Relaxed structures: R-3c Ti2O3(01-12) on P-31m Ta2N(10-10)

1 cell of Ti2O3(01-12) on 1 of Ta2N(10-10), with [2-1-10] along [0001]; the film is strained by −3.1% and −3.3% in the plane and +2.9% along its normal. The learned potential PET-MAD placed the film on the substrate, for up to three pairs of terminations. DFT then relaxed up to 6 Å on each side of the interface, with the rest of the substrate held and the rest of the film rigid, and the same atoms of each slab alone.

The interface (9 N, 24 O, 18 Ta and 16 Ti atoms), relaxed in r2SCAN+rVV10:
67
Lattice="4.9232 0 0 0 5.2791 0 0 0 40.96" pbc="T T F"
N 2.459 2.641 6.612
Ta 3.489 0.927 6.766
Ta 1.423 4.347 6.759
N 0 0.001 8.072
Ta 1.209 1.736 8.142
Ta 3.714 3.539 8.139
Ta 3.705 0.862 9.671
N 2.462 2.643 9.665
Ta 1.208 4.417 9.671
Ta 1.22 1.767 11.199
Ta 3.703 3.51 11.197
N 2.462 5.278 11.195
Ta 3.71 0.88 12.72
N 0 2.64 12.72
Ta 1.213 4.399 12.72
Ta 3.713 3.523 14.25
N 2.464 0.005 14.25
Ta 1.216 1.767 14.25
Ta 3.725 0.895 15.759
N 2.46 2.646 15.773
Ta 1.212 4.406 15.755
N 0.004 0.018 17.29
Ta 3.728 3.521 17.324
Ta 1.239 1.755 17.353
Ta 3.65 0.876 18.766
Ta 1.241 4.377 18.75
N 2.469 2.657 18.856
Ti 3.564 3.468 20.396
O 4.338 1.543 20.63
O 0.519 4.035 20.688
Ti 1.188 0.702 20.867
O 2.201 2.251 21.672
O 2.805 4.856 21.733
Ti 3.704 1.161 22.505
Ti 1.257 3.755 22.513
O 0.495 0.3 22.894
O 4.531 2.904 23.007
O 2.947 1.115 24.353
O 1.99 3.743 24.382
Ti 1.23 0.284 24.768
Ti 3.714 2.923 24.785
O 4.589 4.513 25.547
O 0.347 1.862 25.575
Ti 3.685 0.821 26.299
Ti 1.242 3.46 26.302
O 2.958 2.636 26.746
O 1.972 5.272 26.742
O 4.431 0.748 28.163
O 0.496 3.386 28.163
Ti 3.702 2.561 28.606
Ti 1.224 5.202 28.604
O 2.127 1.523 29.367
O 2.8 4.161 29.371
Ti 3.739 0.453 30.089
Ti 1.187 3.092 30.088
O 4.41 2.276 30.567
O 0.519 4.919 30.568
O 2.983 0.309 31.924
O 1.946 2.949 31.926
Ti 3.666 2.119 32.486
Ti 1.26 4.756 32.478
O 0.308 1.008 33.235
O 4.624 3.648 33.24
Ti 1.436 2.515 33.801
Ti 3.499 5.162 33.792
O 2.971 1.592 34.395
O 1.966 4.229 34.377

The strained slab of R-3c Ti2O3(01-12) alone (24 O and 16 Ti atoms), relaxed in r2SCAN+rVV10:
40
Lattice="4.9232 0 0 0 5.2791 0 0 0 26.88" pbc="T T F"
O 4.534 1.788 6.531
O 0.582 4.428 6.532
Ti 1.164 0.876 7.076
Ti 3.952 3.515 7.076
O 2.219 2.44 7.635
O 2.897 5.079 7.636
Ti 3.784 1.365 8.415
Ti 1.333 4.004 8.415
O 0.577 0.507 8.939
O 4.54 3.147 8.939
O 3.05 1.305 10.335
O 2.066 3.945 10.336
Ti 1.35 0.471 10.8
Ti 3.767 3.111 10.801
O 0.442 2.057 11.534
O 4.675 4.697 11.534
Ti 3.779 1.009 12.281
Ti 1.336 3.647 12.284
O 2.067 0.18 12.723
O 3.053 2.824 12.727
O 4.526 0.935 14.145
O 0.59 3.574 14.145
Ti 1.318 0.11 14.586
Ti 3.797 2.749 14.588
O 2.222 1.711 15.348
O 2.895 4.349 15.352
Ti 3.833 0.64 16.071
Ti 1.281 3.28 16.07
O 4.505 2.464 16.549
O 0.614 5.107 16.549
O 3.078 0.497 17.906
O 2.041 3.137 17.908
Ti 3.761 2.307 18.467
Ti 1.355 4.944 18.46
O 0.403 1.196 19.217
O 4.719 3.836 19.222
Ti 3.594 0.07 19.774
Ti 1.531 2.703 19.783
O 3.066 1.78 20.377
O 2.061 4.417 20.359
